Relaxed structures: P-4m2 Si3Ge(210) [diamond structure (310)] on P42/mnm GeO2(100)

1 cell of Si3Ge(210) on 4 of GeO2(100), with [001] along [001]; the film is strained by +4.6% and +1.7% in the plane and −2.3% along its normal. The learned potential PET-MAD placed the film on the substrate, for up to three pairs of terminations. DFT then relaxed up to 6 Å on each side of the interface, with the rest of the substrate held and the rest of the film rigid, and the same atoms of each slab alone.

The strained slab of P-4m2 Si3Ge(210) [diamond structure (310)] alone (Ge13H6Si39), relaxed in r2SCAN+rVV10:
58
Lattice="5.7505 0 0 0 8.7991 0 0 0 35.84" pbc="T T F"
Si 0.407 6.156 6.342
Si 2.063 4.83 7.363
Ge 1.069 8.144 7.424
Si 5.495 1.344 7.561
Si 4.265 5.738 7.792
Ge 1.268 2.975 8.64
Si 3.003 7.566 8.687
Si 4.33 0.537 9.504
Si 5.598 4.795 9.542
Si 2.84 2.223 10.344
Ge 1.355 6.607 10.337
Si 5.663 8.381 11.216
Si 4.212 3.95 11.255
Ge 1.365 1.322 12.068
Si 2.845 5.721 12.069
Si 5.667 3.082 12.914
Si 4.24 7.481 12.914
Si 2.845 0.442 13.758
Ge 1.365 4.842 13.758
Si 4.24 2.202 14.603
Si 5.667 6.602 14.604
Si 2.845 3.962 15.448
Ge 1.365 8.362 15.447
Si 5.667 1.322 16.293
Si 4.24 5.721 16.293
Ge 1.365 3.082 17.137
Si 2.845 7.481 17.137
Si 4.24 0.442 17.982
Si 5.667 4.842 17.983
Si 2.845 2.202 18.827
Ge 1.365 6.602 18.826
Si 4.24 3.961 19.672
Si 5.667 8.361 19.673
Ge 1.365 1.322 20.516
Si 2.845 5.721 20.517
Si 5.667 3.082 21.362
Si 4.24 7.481 21.361
Si 2.845 0.442 22.206
Ge 1.365 4.842 22.205
Si 4.25 2.188 23.045
Si 5.655 6.591 23.049
Si 2.853 3.939 23.89
Ge 1.359 8.334 23.904
Si 5.663 1.301 24.744
Si 4.242 5.695 24.736
Ge 1.362 3.073 25.576
Si 2.843 7.429 25.583
Si 4.142 0.456 26.361
Si 5.68 4.822 26.412
Si 2.852 2.211 27.242
Ge 1.442 6.473 27.282
H 4.922 8.768 27.532
H 0.7 7.579 28.018
Si 4.489 3.689 28.098
H 2.3 5.779 28.334
H 2.06 1.66 28.383
H 5.475 2.825 28.81
H 3.93 4.616 29.116
